Relaxed point defects in CaSnN2 (R-3m)

Each is one defect in a periodic cell, named by the atoms that it adds and removes. Nearby atoms may have rearranged, and its site needn't be the most stable one. Unless it was free, the lattice is the bulk crystal's, which may come from another functional.

N in place of one Sn atom (Ca15N31Sn14, charge +2, atomic moments summing to 0.7 μB), loosely relaxed in r2SCAN+rVV10:
60
Lattice="4.9503 -8.5742 0 -3.3002 -7.6215 5.4954 -8.2506 -0.9527 -5.4954" pbc="T T T"
N -4.936 -8.589 -3.969
N -6.607 -5.696 -3.983
N -3.303 -5.709 -3.995
N -4.955 -2.853 -3.994
N -1.639 -8.572 -3.933
N -8.243 -2.841 -3.933
Sn -3.311 -7.658 -2.757
Sn -1.722 -4.903 -2.785
Sn -4.978 -4.779 -2.793
Sn -3.453 -1.9 -2.774
Sn -4.949 -10.466 -2.722
Sn -1.687 -10.471 -2.742
Sn -6.592 -7.63 -2.741
Sn 0.017 -7.605 -2.727
Sn -8.234 -4.755 -2.736
N -8.226 -6.655 -1.559
N -4.93 -6.673 -1.573
N -6.582 -3.797 -1.561
N -3.283 -3.808 -1.628
N -4.938 -12.367 -1.509
N -6.565 -9.518 -1.521
N -3.291 -9.521 -1.526
N 0.029 -9.498 -1.538
N -1.61 -6.663 -1.538
Ca -6.663 -11.457 -0.087
Ca 0.054 -11.433 -0.052
Ca -3.269 -5.675 -0.056
Ca -4.939 -14.3 -0.029
Ca 1.642 -8.559 0.032
Ca -8.182 -8.519 0.015
Ca -6.58 -5.701 -0.043
Ca 0.011 -5.737 0.032
Ca -3.239 -11.389 0.067
Ca -1.695 -8.609 0.108
Ca -4.865 -8.542 0.069
Ca -1.681 -2.866 0.167
N 0.036 -13.332 1.496
N -1.496 -10.567 1.455
N 0.03 -7.611 1.517
N -3.27 -7.453 1.477
N -1.616 -4.732 1.55
N -3.299 -13.306 1.584
N 1.682 -10.46 1.558
N -6.56 -7.63 1.591
N -4.753 -10.356 1.945
Sn -1.546 -12.349 2.595
Sn -4.857 -6.608 2.616
Sn 1.681 -12.374 2.745
Sn -0.034 -9.548 2.681
Sn -1.66 -6.664 2.7
N -4.21 -10.038 3.177
N -3.52 -10.989 3.829
N -4.702 -8.955 3.83
N -1.617 -14.277 3.905
N 1.651 -14.308 3.947
N -0.026 -11.432 3.944
N -1.477 -8.471 3.965
Ca -1.681 -10.431 5.442
Ca -0.008 -13.352 5.478
Ca -3.264 -7.647 5.451

N in place of one Sn atom (Ca15N31Sn14, charge -2, atomic moments summing to 0.6 μB), loosely relaxed in r2SCAN+rVV10:
60
Lattice="4.9503 -8.5742 0 -3.3002 -7.6215 5.4954 -8.2506 -0.9527 -5.4954" pbc="T T T"
N -4.93 -8.583 -3.977
N -1.61 -8.57 -3.95
N -3.323 -5.751 -3.963
N -6.606 -5.716 -3.978
N -5.033 -2.879 -4.004
N -8.255 -2.849 -3.947
Sn -1.655 -10.489 -2.75
Sn -4.969 -4.791 -2.809
Sn -4.943 -10.475 -2.75
Sn -6.587 -7.641 -2.742
Sn -3.275 -7.62 -2.745
Sn 0.024 -7.62 -2.733
Sn -8.235 -4.772 -2.75
N -4.934 -12.386 -1.554
N -6.534 -9.52 -1.568
N -3.269 -9.534 -1.552
N 0.066 -9.548 -1.594
N -4.932 -6.674 -1.561
N -1.638 -6.723 -1.562
N -8.202 -6.628 -1.559
N -6.583 -3.803 -1.57
N -3.273 -3.778 -1.591
N -0.017 -4.076 -1.479
Ca -6.668 -11.464 -0.081
Ca -3.265 -5.675 -0.083
Ca -4.935 -14.271 -0.016
Ca 0.045 -11.429 -0.047
Ca 1.652 -8.604 0.013
Ca -11.433 -8.537 0.031
Ca -8.157 -8.529 -0.007
Ca 0.017 -5.812 0.02
Ca -6.578 -5.684 -0.032
Ca -1.599 -2.976 0.045
Ca -3.307 -11.366 0.096
Ca -4.862 -8.612 0.105
Ca -1.713 -8.602 0.107
N -5.146 -10.575 1.437
N -1.521 -10.544 1.445
N -3.29 -13.361 1.506
N 0.004 -13.288 1.499
N 1.699 -10.492 1.531
N 0.026 -7.65 1.518
N -3.316 -7.411 1.468
N -6.554 -7.622 1.552
N -1.631 -4.77 1.569
Sn -6.661 -9.622 2.581
Sn -4.906 -6.539 2.595
Sn 1.656 -12.361 2.725
Sn -4.906 -12.319 2.71
Sn -1.7 -12.283 2.696
Sn -0.096 -9.514 2.711
Sn -1.693 -6.726 2.738
N -3.831 -9.228 3.803
N -1.581 -14.37 3.918
N -0.024 -11.439 3.921
N 1.645 -14.283 3.956
N -4.888 -8.648 4.033
N -1.43 -8.407 4.021
Ca -1.781 -10.398 5.304
Ca -0.023 -13.341 5.463

N in place of one Sn atom (Ca15N31Sn14, charge -4, atomic moments summing to 0.7 μB), loosely relaxed in r2SCAN+rVV10:
60
Lattice="4.9503 -8.5742 0 -3.3002 -7.6215 5.4954 -8.2506 -0.9527 -5.4954" pbc="T T T"
N -4.935 -8.574 -3.972
N -1.618 -8.567 -3.96
N -3.321 -5.76 -3.988
N -6.602 -5.718 -3.971
N -5.005 -2.866 -3.98
N -8.242 -2.849 -3.91
Sn -1.636 -10.491 -2.754
Sn -3.279 -7.621 -2.75
Sn -8.228 -4.766 -2.762
Sn -4.956 -4.775 -2.822
Sn -4.931 -10.488 -2.744
Sn -6.583 -7.645 -2.738
N -6.504 -9.527 -1.567
N -3.275 -9.537 -1.553
N -0.006 -9.533 -1.576
N -4.931 -6.677 -1.565
N -1.655 -6.724 -1.576
N -8.193 -6.624 -1.561
N -6.574 -3.817 -1.555
N -3.295 -3.841 -1.596
N -4.936 -12.388 -1.546
Ca -6.682 -11.444 -0.066
Ca -3.264 -5.699 -0.064
Ca -6.524 -17.064 -0.007
Ca -4.928 -14.268 -0.025
Ca 0.05 -11.445 -0.05
Ca 1.648 -8.59 -0.01
Ca -8.155 -8.542 0.019
Ca 0.011 -5.798 0.017
Ca -6.562 -5.699 -0.024
Ca -1.641 -2.947 -0.046
Ca -3.294 -11.371 0.105
Ca -4.856 -8.62 0.125
Ca -1.699 -8.622 0.11
N -5.12 -10.59 1.42
N -1.496 -10.571 1.427
N -3.278 -7.44 1.448
N -3.289 -13.376 1.474
N 0.02 -13.328 1.519
N 1.698 -10.489 1.536
N 0.045 -7.652 1.504
N -6.567 -7.602 1.523
N -1.621 -4.767 1.558
Sn 1.669 -12.381 2.72
Sn -4.897 -12.325 2.708
Sn -1.682 -12.331 2.705
Sn -6.582 -9.59 2.663
Sn -0.057 -9.534 2.704
Sn -1.674 -6.75 2.737
Sn -4.89 -6.643 2.671
Sn -3.284 -15.244 2.756
N -1.614 -14.334 3.906
N 1.673 -14.253 3.95
N -0.015 -11.44 3.921
N -5.062 -8.495 3.932
N -3.295 -11.794 3.982
N -1.311 -8.405 3.993
N -3.907 -9.136 4.156
Ca -1.929 -10.311 5.152
Ca -0.047 -13.316 5.449

N in place of one Sn atom (Ca15N31Sn14, charge -6, atomic moments summing to 0.7 μB), loosely relaxed in r2SCAN+rVV10:
60
Lattice="4.9503 -8.5742 0 -3.3002 -7.6215 5.4954 -8.2506 -0.9527 -5.4954" pbc="T T T"
N -4.982 -8.598 -3.965
N -1.651 -8.57 -3.976
N -3.458 -5.824 -4.007
N -5.02 -2.884 -3.951
N -8.243 -2.845 -3.965
N -6.641 -5.732 -3.941
Sn -4.955 -10.486 -2.759
Sn -1.654 -10.469 -2.756
Sn -3.296 -7.627 -2.769
Sn -8.254 -4.752 -2.75
Sn -4.955 -4.77 -2.783
Sn -6.614 -7.63 -2.735
Sn 0.01 -7.619 -2.709
N -6.571 -9.524 -1.558
N -3.304 -9.541 -1.623
N -0.043 -9.533 -1.564
N -4.945 -6.649 -1.561
N -6.606 -3.81 -1.553
N -4.933 -12.383 -1.527
N -1.672 -6.745 -1.538
N -8.22 -6.631 -1.515
N -3.339 -3.793 -1.513
N 0.06 -4.018 -1.39
N -1.812 -0.853 -1.424
Ca -1.567 -2.825 -0.133
Ca -6.615 -11.452 0.038
Ca 0.045 -11.43 -0.032
Ca 1.546 -8.586 0.04
Ca -4.925 -8.508 -0.007
Ca -0.062 -5.812 0.038
Ca 3.239 -5.755 -0.033
Ca -6.54 -5.693 0.02
Ca -3.264 -5.637 -0.043
Ca -4.945 -14.256 0.053
Ca -3.295 -11.426 0.093
Ca -8.18 -8.566 0.056
Ca -1.996 -8.751 0.387
N -5.098 -10.398 1.315
N -3.187 -13.429 1.505
N -1.324 -10.647 1.516
N -3.894 -9.783 1.454
N -3.258 -7.197 1.516
N 0.01 -13.334 1.593
N 1.714 -10.486 1.568
N -6.588 -7.586 1.552
N -0.041 -7.638 1.591
N -1.612 -4.685 1.573
Sn 1.653 -12.385 2.738
Sn -4.855 -12.342 2.784
Sn -1.664 -12.332 2.762
Sn -6.546 -9.487 2.79
Sn -0.066 -9.541 2.796
Sn -4.899 -6.733 2.757
Sn -1.683 -6.707 2.813
N -1.659 -14.316 3.972
N 1.68 -14.247 4.034
N 0.043 -11.445 4.012
N -1.479 -8.474 4.083
Ca -1.697 -10.455 5.386
Ca -3.305 -7.682 5.378

Ca in place of one N atom (Ca16N29Sn15, charge +1), loosely relaxed in r2SCAN+rVV10:
60
Lattice="4.9503 -8.5742 0 -3.3002 -7.6215 5.4954 -8.2506 -0.9527 -5.4954" pbc="T T T"
N -6.577 -5.666 -3.962
N -8.226 -2.922 -4.039
N -4.917 -2.867 -3.985
N -1.649 -8.654 -3.949
N -4.958 -8.549 -3.947
N -3.286 -5.74 -3.916
Sn -1.596 -10.551 -2.883
Sn -6.595 -7.575 -2.769
Sn -8.288 -4.79 -2.817
Sn -4.929 -4.768 -2.783
Sn -4.909 -10.474 -2.652
Sn -3.293 -7.669 -2.595
N -5.071 -12.634 -1.572
N -0.059 -9.498 -1.553
N -8.27 -6.638 -1.555
N -3.294 -3.764 -1.61
N -6.712 -9.49 -1.529
N -5.074 -6.519 -1.528
N -1.49 -6.46 -1.54
N -6.684 -3.705 -1.544
Ca -3.56 -12.014 -0.078
Ca -6.61 -11.437 -0.062
Ca -3.068 -9.679 -0.113
Ca -8.307 -8.557 -0.05
Ca -5.233 -8.381 -0.069
Ca -3.31 -5.715 -0.057
Ca -5.084 -14.47 0.02
Ca -8.231 -14.293 0.005
Ca -0.025 -11.394 -0.029
Ca 1.737 -8.57 0.025
Ca 4.902 -8.613 0.024
Ca -1.253 -8.105 -0.029
Ca -6.624 -5.673 -0.021
Ca 0.106 -5.549 -0.037
Ca -1.669 -2.861 -0.005
N -4.86 -10.455 1.391
N -3.274 -7.717 1.4
N -0.014 -13.34 1.506
N -1.642 -10.447 1.486
N -6.64 -7.616 1.548
N -1.665 -4.802 1.477
N -3.305 -13.433 1.559
N 1.674 -10.461 1.559
N 0.087 -7.537 1.574
Sn -3.295 -15.231 2.739
Sn -4.938 -12.369 2.726
Sn -1.636 -12.378 2.719
Sn 1.626 -12.413 2.695
Sn -6.592 -9.527 2.707
Sn 0.025 -9.518 2.727
Sn -4.965 -6.667 2.725
Sn -1.647 -6.651 2.731
Sn -3.282 -9.506 2.775
N 1.614 -14.376 3.881
N -1.62 -14.296 3.937
N -3.275 -11.372 3.881
N -0.007 -11.448 3.906
N -4.969 -8.588 3.881
N -1.661 -8.552 3.9
Ca -1.612 -10.46 5.432

Ca in place of one N atom (Ca16N29Sn15, charge +3), loosely relaxed in r2SCAN+rVV10:
60
Lattice="4.9503 -8.5742 0 -3.3002 -7.6215 5.4954 -8.2506 -0.9527 -5.4954" pbc="T T T"
N -4.931 -8.548 -3.953
N -6.581 -5.694 -3.971
N -3.295 -5.712 -3.977
N -8.251 -2.871 -3.969
N -4.949 -2.845 -3.975
N -1.686 -8.605 -3.929
Sn -1.62 -10.514 -2.801
Sn -6.592 -7.585 -2.783
Sn -3.307 -7.568 -2.8
Sn -8.26 -4.794 -2.817
Sn -4.937 -4.747 -2.79
Sn -4.947 -10.48 -2.745
N -4.991 -12.466 -1.591
N -6.653 -9.519 -1.556
N 0.01 -9.523 -1.567
N -4.952 -6.648 -1.571
N -1.641 -6.64 -1.575
N -6.595 -3.814 -1.572
N -3.278 -3.792 -1.62
N -8.245 -6.648 -1.55
Ca -3.38 -11.976 -0.071
Ca -5.035 -14.399 -0.042
Ca -6.61 -11.436 -0.044
Ca -0.004 -11.413 -0.027
Ca -8.352 -8.57 -0.04
Ca 1.766 -8.568 -0.004
Ca -5.38 -8.364 -0.038
Ca -1.163 -8.256 -0.011
Ca -6.581 -5.701 -0.027
Ca -3.297 -5.718 -0.035
Ca 0.062 -5.603 -0.035
Ca -1.678 -2.873 -0.003
Ca -0.027 -0.021 0
Ca -3.225 -9.54 0.102
N -4.88 -10.448 1.411
N -3.286 -7.696 1.429
N -0.015 -13.341 1.514
N 1.661 -10.456 1.538
N -1.687 -10.441 1.453
N -1.658 -4.787 1.503
N -3.318 -13.421 1.569
N -6.673 -7.597 1.567
N 0.093 -7.555 1.587
Sn -3.303 -15.242 2.73
Sn -4.951 -12.378 2.715
Sn -1.643 -12.39 2.723
Sn 1.637 -12.393 2.698
Sn -6.605 -9.526 2.722
Sn 0.015 -9.532 2.728
Sn -4.965 -6.655 2.731
Sn -1.648 -6.651 2.723
Sn -3.294 -9.518 2.854
N -1.648 -14.29 3.941
N 1.635 -14.332 3.887
N -3.293 -11.42 3.898
N -0.014 -11.429 3.888
N -4.953 -8.581 3.897
N -1.656 -8.562 3.908
Ca 0.002 -13.316 5.452
Ca -1.626 -10.471 5.474

Ca in place of one N atom (Ca16N29Sn15, charge +5), loosely relaxed in r2SCAN+rVV10:
60
Lattice="4.9503 -8.5742 0 -3.3002 -7.6215 5.4954 -8.2506 -0.9527 -5.4954" pbc="T T T"
N -3.29 -5.672 -4.003
N -4.889 -2.88 -4.038
N -4.892 -8.589 -3.87
N -1.727 -8.616 -3.894
N -6.572 -5.657 -3.919
N -8.272 -2.809 -3.915
Sn -6.434 -2.011 -2.998
Sn -5.114 -10.56 -2.885
Sn -3.311 -7.441 -2.884
Sn -4.937 -4.745 -2.786
Sn -0.037 -7.667 -2.69
Sn -6.56 -7.576 -2.706
Sn -1.661 -4.756 -2.722
Sn -8.26 -4.74 -2.747
N -4.945 -12.356 -1.588
N -4.927 -6.668 -1.552
N -3.31 -3.789 -1.618
N -6.538 -9.521 -1.549
N -0.18 -9.524 -1.528
N -1.709 -6.706 -1.539
N -8.241 -6.616 -1.511
N -6.696 -3.668 -1.545
Ca -2.894 -9.742 -0.661
Ca -6.583 -11.426 -0.063
Ca -8.275 -8.557 -0.071
Ca -1.667 -2.877 -0.051
Ca -5.016 -14.386 -0.039
Ca -0.038 -11.42 -0.021
Ca 1.708 -8.571 -0.041
Ca -6.59 -5.716 -0.001
Ca -3.319 -5.711 0.002
Ca 0.067 -5.595 0.022
Ca -5.197 -8.431 0.138
Ca -3.44 -11.957 0.211
Ca -1.256 -8.181 0.239
N -1.756 -10.404 1.332
N -4.891 -10.465 1.412
N -3.287 -7.675 1.426
N -0.043 -13.352 1.539
N 1.599 -10.483 1.485
N -1.656 -4.751 1.541
N -6.685 -7.623 1.6
N -3.344 -13.5 1.653
N 0.152 -7.528 1.655
Sn 1.611 -12.413 2.697
Sn -6.563 -9.539 2.719
Sn -3.293 -9.518 2.659
Sn -0.005 -9.526 2.743
Sn -1.651 -12.442 2.764
Sn -4.972 -6.664 2.753
Sn -1.635 -6.609 2.78
N 1.636 -14.305 3.913
N -3.292 -11.422 3.877
N -0.023 -11.422 3.868
N -4.953 -8.587 3.891
N -1.643 -8.57 3.878
N -1.657 -14.304 3.988
Ca -1.645 -10.478 5.408
Ca -3.322 -7.655 5.438
Ca -0.01 -13.313 5.462

Ca in place of one N atom (Ca16N29Sn15, charge -1), loosely relaxed in r2SCAN+rVV10:
60
Lattice="4.9503 -8.5742 0 -3.3002 -7.6215 5.4954 -8.2506 -0.9527 -5.4954" pbc="T T T"
Ca -4.931 -6.652 -5.462
N -8.273 -3.031 -4.224
N -4.97 -8.518 -3.984
N -4.918 -2.882 -4.018
N -6.578 -5.664 -3.935
N -3.309 -5.725 -3.876
Sn -6.653 -1.915 -3.24
Sn -8.274 -4.744 -2.752
Sn -6.582 -7.579 -2.736
Sn -0.024 -7.626 -2.703
Sn -1.685 -4.759 -2.71
Sn -5.01 -4.748 -2.712
Sn -3.346 -1.871 -2.736
Sn -4.911 -10.462 -2.633
Sn -3.311 -7.681 -2.643
N -8.278 -6.643 -1.566
N -3.355 -3.766 -1.571
N -5.065 -12.587 -1.543
N -6.69 -9.497 -1.536
N -5.062 -6.579 -1.491
N -1.503 -6.455 -1.469
N 0.004 -9.395 -1.394
N -6.739 -3.84 -1.393
Ca -2.42 -10.018 -0.807
Ca -8.24 -8.539 -0.08
Ca -5.06 -14.381 -0.007
Ca -6.635 -11.432 -0.042
Ca -0.009 -11.42 -0.004
Ca -5.027 -8.539 -0.025
Ca 1.72 -8.546 0.036
Ca -6.652 -5.752 0.023
Ca -3.35 -5.707 -0.039
Ca 0.093 -5.54 0.001
Ca -1.698 -2.864 -0.038
Ca -3.6 -11.885 0.124
Ca -1.391 -8.075 0.145
N -4.859 -16.152 1.322
N -0.022 -13.338 1.523
N -4.962 -10.479 1.491
N -1.674 -10.448 1.467
N -3.314 -7.641 1.478
N -1.684 -4.795 1.507
N -3.319 -13.436 1.606
N 1.663 -10.459 1.572
N -6.613 -7.643 1.563
N 0.087 -7.516 1.595
Sn -1.646 -12.394 2.726
Sn 1.634 -12.403 2.716
Sn -3.307 -9.518 2.674
Sn 0.023 -9.509 2.729
Sn -4.973 -6.671 2.739
Sn -1.653 -6.617 2.782
N 1.602 -14.337 3.912
N -3.287 -11.376 3.862
N -0.004 -11.442 3.903
N -4.964 -8.587 3.901
N -1.661 -8.561 3.88
N -1.611 -14.26 3.95
Ca -1.635 -10.482 5.365
Ca -3.365 -7.637 5.444

Ca in place of one N atom (Ca16N29Sn15, charge -3), loosely relaxed in r2SCAN+rVV10:
60
Lattice="4.9503 -8.5742 0 -3.3002 -7.6215 5.4954 -8.2506 -0.9527 -5.4954" pbc="T T T"
N -5.007 -8.493 -4.566
N -1.48 -8.55 -3.996
N -8.174 -3.103 -4.039
N -6.512 -5.695 -3.924
N -3.272 -5.7 -3.762
N -4.93 -2.871 -3.782
Ca -3.458 -9.517 -3.534
Sn -6.39 -7.723 -2.913
Sn -8.224 -4.79 -2.738
Sn -4.948 -4.743 -2.616
Sn -1.417 -10.585 -2.414
Sn -5.401 -10.679 -2.278
Sn -3.267 -7.243 -2.296
N 0.188 -9.523 -1.49
N -8.386 -6.602 -1.493
N -3.193 -3.703 -1.499
N -5.095 -12.569 -1.394
N -1.476 -6.495 -1.422
N -6.557 -3.927 -1.401
N -7.03 -9.959 -1.207
N -4.778 -6.261 -1.21
Ca -5.083 -8.496 -0.199
Ca -3.324 -11.489 -0.06
Ca -9.827 -11.357 0.031
Ca -8.283 -8.556 -0.006
Ca 1.644 -8.607 -0.007
Ca -1.598 -8.538 -0.031
Ca -6.658 -5.763 -0.013
Ca 0.123 -5.659 0.04
Ca -5.017 -14.349 0.113
Ca 0.049 -11.484 0.075
Ca -1.593 -2.789 0.061
Ca -6.675 -11.558 0.248
Ca -3.197 -5.598 0.173
N -3.312 -7.642 1.446
N -3.321 -13.291 1.538
N -4.929 -10.464 1.472
N -1.685 -10.484 1.461
N -6.576 -7.647 1.496
N -0.027 -7.649 1.499
N -0.028 -13.339 1.551
N 1.59 -10.532 1.638
N -1.594 -4.738 1.563
Sn -3.305 -9.514 2.628
Sn -3.301 -15.247 2.72
Sn -1.677 -12.405 2.727
Sn -6.532 -9.511 2.736
Sn -4.982 -6.676 2.652
Sn -1.555 -6.634 2.709
Sn 1.6 -12.447 2.788
Sn -4.879 -12.294 2.811
Sn -0.119 -9.564 2.768
N 1.631 -14.302 3.828
N -4.925 -8.592 3.836
N -1.674 -14.311 3.855
N -0.097 -11.508 3.896
N -3.25 -11.363 3.92
N -1.701 -8.58 3.852
Ca -3.348 -7.568 5.052
Ca 0.012 -13.273 5.453

Ca in place of one N atom (Ca16N29Sn15, charge -2, atomic moments summing to 0.8 μB), loosely relaxed in r2SCAN+rVV10:
60
Lattice="4.9503 -8.5742 0 -3.3002 -7.6215 5.4954 -8.2506 -0.9527 -5.4954" pbc="T T T"
N -5.078 -8.451 -4.303
N -8.227 -3.123 -4.085
N -6.543 -5.685 -3.917
N -3.277 -5.69 -3.8
N -4.927 -2.866 -3.807
Ca -3.377 -9.551 -3.573
Sn -6.523 -7.634 -2.84
Sn -8.244 -4.769 -2.759
Sn -4.943 -4.753 -2.641
Sn -1.378 -10.596 -2.387
Sn -3.252 -7.277 -2.352
Sn -5.33 -10.676 -2.335
N 0.21 -9.522 -1.467
N -8.331 -6.63 -1.548
N -3.225 -3.743 -1.512
N -5.084 -12.566 -1.411
N -1.486 -6.487 -1.433
N -6.536 -3.936 -1.405
N -6.931 -9.818 -1.295
N -4.87 -6.385 -1.303
Ca -3.313 -11.489 -0.058
Ca -5.04 -8.53 -0.133
Ca -8.242 -14.251 -0.007
Ca -9.859 -11.379 0.031
Ca -8.282 -8.564 0.021
Ca 1.667 -8.589 0.031
Ca -1.588 -8.528 -0.034
Ca -6.664 -5.758 0.007
Ca 0.098 -5.652 0.031
Ca -1.628 -2.826 0.034
Ca -4.994 -14.333 0.087
Ca 0.054 -11.473 0.094
Ca -3.244 -5.624 0.122
Ca -6.684 -11.528 0.187
N -4.761 -16.12 1.478
N -3.305 -13.285 1.543
N -4.931 -10.468 1.475
N -1.676 -10.476 1.47
N -6.57 -7.647 1.51
N -3.311 -7.64 1.466
N -0.031 -7.633 1.515
N -0.027 -13.344 1.551
N 1.593 -10.525 1.641
N -1.64 -4.761 1.559
Sn -3.296 -9.529 2.638
Sn -3.289 -15.235 2.729
Sn -1.668 -12.396 2.741
Sn -6.528 -9.517 2.743
Sn -4.988 -6.673 2.661
Sn -1.591 -6.642 2.693
Sn 1.603 -12.449 2.786
Sn -4.884 -12.308 2.79
Sn -0.097 -9.555 2.767
N -1.654 -14.304 3.887
N 1.621 -14.304 3.864
N -0.068 -11.485 3.924
N -3.256 -11.367 3.912
N -4.929 -8.597 3.857
N -1.684 -8.579 3.867
Ca -3.341 -7.595 5.038

Ca in place of one N atom (Ca16N29Sn15, charge -4, atomic moments summing to 0.5 μB), loosely relaxed in r2SCAN+rVV10:
60
Lattice="4.9503 -8.5742 0 -3.3002 -7.6215 5.4954 -8.2506 -0.9527 -5.4954" pbc="T T T"
N -5.012 -8.5 -4.59
N -8.178 -3.114 -4.055
N -6.511 -5.696 -3.928
N -3.272 -5.689 -3.772
N -4.919 -2.882 -3.795
Ca -3.439 -9.513 -3.558
Sn -6.381 -7.731 -2.918
Sn -8.223 -4.787 -2.743
Sn -4.94 -4.747 -2.619
Sn -1.403 -10.599 -2.426
Sn -5.388 -10.663 -2.295
Sn -3.277 -7.242 -2.302
N 0.201 -9.535 -1.489
N -8.399 -6.584 -1.498
N -3.205 -3.711 -1.478
N -5.092 -12.553 -1.407
N -1.483 -6.502 -1.421
N -6.55 -3.943 -1.405
N -7.023 -9.965 -1.217
N -4.771 -6.258 -1.205
Ca -5.069 -8.506 -0.216
Ca -3.325 -11.447 -0.071
Ca -1.649 -8.573 -0.052
Ca -8.235 -14.222 -0.035
Ca -9.828 -11.357 0.026
Ca 1.628 -8.61 -0.003
Ca -8.258 -8.548 -0.017
Ca -6.659 -5.777 -0.014
Ca 0.113 -5.673 0.046
Ca -5.006 -14.326 0.107
Ca 0.039 -11.495 0.074
Ca -1.599 -2.789 0.058
Ca -6.661 -11.552 0.24
Ca -3.199 -5.605 0.182
N -4.761 -16.152 1.451
N -3.322 -13.283 1.545
N -4.95 -10.486 1.52
N -1.673 -10.495 1.482
N -6.568 -7.65 1.517
N -0.039 -7.654 1.504
N -3.302 -7.601 1.506
N -0.036 -13.34 1.555
N 1.578 -10.543 1.627
N -1.597 -4.733 1.562
Sn -3.307 -9.511 2.616
Sn -3.307 -15.253 2.715
Sn -1.682 -12.406 2.733
Sn -6.528 -9.519 2.748
Sn -4.987 -6.666 2.669
Sn -1.56 -6.629 2.715
Sn 1.596 -12.44 2.788
Sn -4.884 -12.296 2.82
Sn -0.12 -9.566 2.766
N -4.922 -8.594 3.848
N -1.686 -14.309 3.863
N 1.625 -14.276 3.854
N -0.095 -11.509 3.904
N -3.25 -11.369 3.93
N -1.694 -8.585 3.864
Ca -3.34 -7.558 5.041

Sn in place of one N atom (Ca15N29Sn16, charge +1, atomic moments summing to 1.5 μB), loosely relaxed in r2SCAN+rVV10:
60
Lattice="4.9503 -8.5742 0 -3.3002 -7.6215 5.4954 -8.2506 -0.9527 -5.4954" pbc="T T T"
Ca -8.258 -0.976 -5.478
N -8.262 -2.957 -4.075
N -4.978 -8.556 -4.005
N -1.623 -8.563 -3.997
N -6.587 -5.714 -3.975
N -3.288 -5.638 -4.008
N -4.893 -2.883 -4.019
Sn -5.109 -10.635 -2.924
Sn -1.497 -10.61 -2.913
Sn -3.288 -7.376 -2.857
Sn -8.249 -4.78 -2.782
Sn -4.965 -4.761 -2.762
Sn -6.58 -7.617 -2.748
Sn -0.018 -7.623 -2.728
Sn -3.278 -1.907 -2.72
N -4.978 -12.458 -1.606
N -6.617 -9.527 -1.57
N 0.03 -9.525 -1.56
N -8.247 -6.661 -1.55
N -4.978 -6.601 -1.576
N -1.603 -6.578 -1.557
N -6.584 -3.853 -1.591
N -3.309 -3.81 -1.575
Sn -3.312 -9.507 -1.434
Ca -6.554 -11.413 -0.06
Ca -8.267 -8.567 -0.052
Ca -1.659 -2.903 -0.056
Ca -4.961 -14.316 -0.048
Ca -0.045 -11.425 -0.043
Ca 1.669 -8.559 -0.042
Ca -6.609 -5.714 -0.024
Ca -3.31 -5.739 -0.023
Ca 0.031 -5.67 0.002
Ca -3.304 -11.654 0.175
Ca -5.132 -8.439 0.211
Ca -1.465 -8.43 0.2
N -0.02 -13.355 1.538
N -1.658 -10.472 1.54
N 1.578 -10.518 1.473
N -1.671 -4.793 1.527
N -3.305 -13.398 1.572
N -4.947 -10.47 1.553
N -6.664 -7.596 1.592
N -3.309 -7.607 1.569
N 0.055 -7.585 1.587
Sn 1.627 -12.448 2.72
Sn -3.29 -9.511 2.733
Sn -1.632 -12.402 2.758
Sn -4.925 -12.342 2.772
Sn -0.02 -9.535 2.763
Sn -4.954 -6.654 2.786
Sn -1.649 -6.644 2.773
N -3.271 -11.417 3.919
N 0.022 -11.439 3.918
N -4.938 -8.58 3.943
N -1.646 -8.568 3.935
N -1.635 -14.277 3.962
N 1.643 -14.306 3.958
Ca -1.639 -10.503 5.436
Ca -0.002 -13.316 5.471

Sn in place of one N atom (Ca15N29Sn16, charge +3), loosely relaxed in r2SCAN+rVV10:
60
Lattice="4.9503 -8.5742 0 -3.3002 -7.6215 5.4954 -8.2506 -0.9527 -5.4954" pbc="T T T"
Ca -8.238 -0.994 -5.479
N -8.164 -3.052 -4.14
N -6.562 -5.736 -3.967
N -4.927 -2.842 -3.989
N -1.697 -8.594 -3.861
N -4.834 -8.458 -3.844
Sn -4.956 -11.156 -3.124
Sn -1.56 -10.557 -2.863
Sn -3.181 -7.236 -2.908
Sn -8.191 -4.906 -2.785
Sn -4.946 -4.702 -2.787
Sn -6.563 -7.587 -2.725
Sn -0.014 -7.594 -2.686
Sn -3.335 -1.892 -2.688
Sn -4.22 -9.289 -1.723
N -4.966 -12.603 -1.602
N -1.619 -6.586 -1.572
N -4.912 -6.531 -1.589
N -6.652 -3.77 -1.601
N -3.305 -3.799 -1.602
N -0.067 -9.529 -1.516
N -8.214 -6.693 -1.547
N -6.387 -9.28 -1.341
Ca -1.623 -2.98 -0.182
Ca -4.92 -14.333 -0.053
Ca -6.534 -11.344 -0.096
Ca -8.226 -14.237 -0.002
Ca -3.301 -11.526 0.044
Ca -0.038 -11.466 -0.038
Ca -8.245 -8.556 -0.021
Ca 1.664 -8.572 0.02
Ca -1.631 -8.524 0.039
Ca -6.601 -5.701 -0.013
Ca -3.292 -5.72 -0.009
Ca 0.033 -5.716 0.007
Ca -5.095 -8.323 0.504
N -6.541 -13.164 1.428
N 1.566 -10.584 1.425
N -3.307 -13.341 1.534
N -1.659 -10.476 1.501
N -4.923 -10.414 1.539
N -1.646 -4.821 1.529
N -0.025 -13.4 1.561
N 0.057 -7.665 1.581
N -3.259 -7.59 1.62
N -6.727 -7.554 1.683
Sn 1.604 -12.564 2.749
Sn -1.645 -12.403 2.728
Sn -4.893 -12.281 2.694
Sn -0.032 -9.574 2.682
Sn -3.26 -9.51 2.747
Sn -1.621 -6.701 2.762
Sn -4.968 -6.646 2.883
N -3.247 -11.436 3.895
N 0.064 -11.431 3.881
N -1.59 -8.591 3.947
N -1.634 -14.264 4.012
N 1.652 -14.349 4.003
N -4.952 -8.583 3.971
Ca -1.58 -10.528 5.409
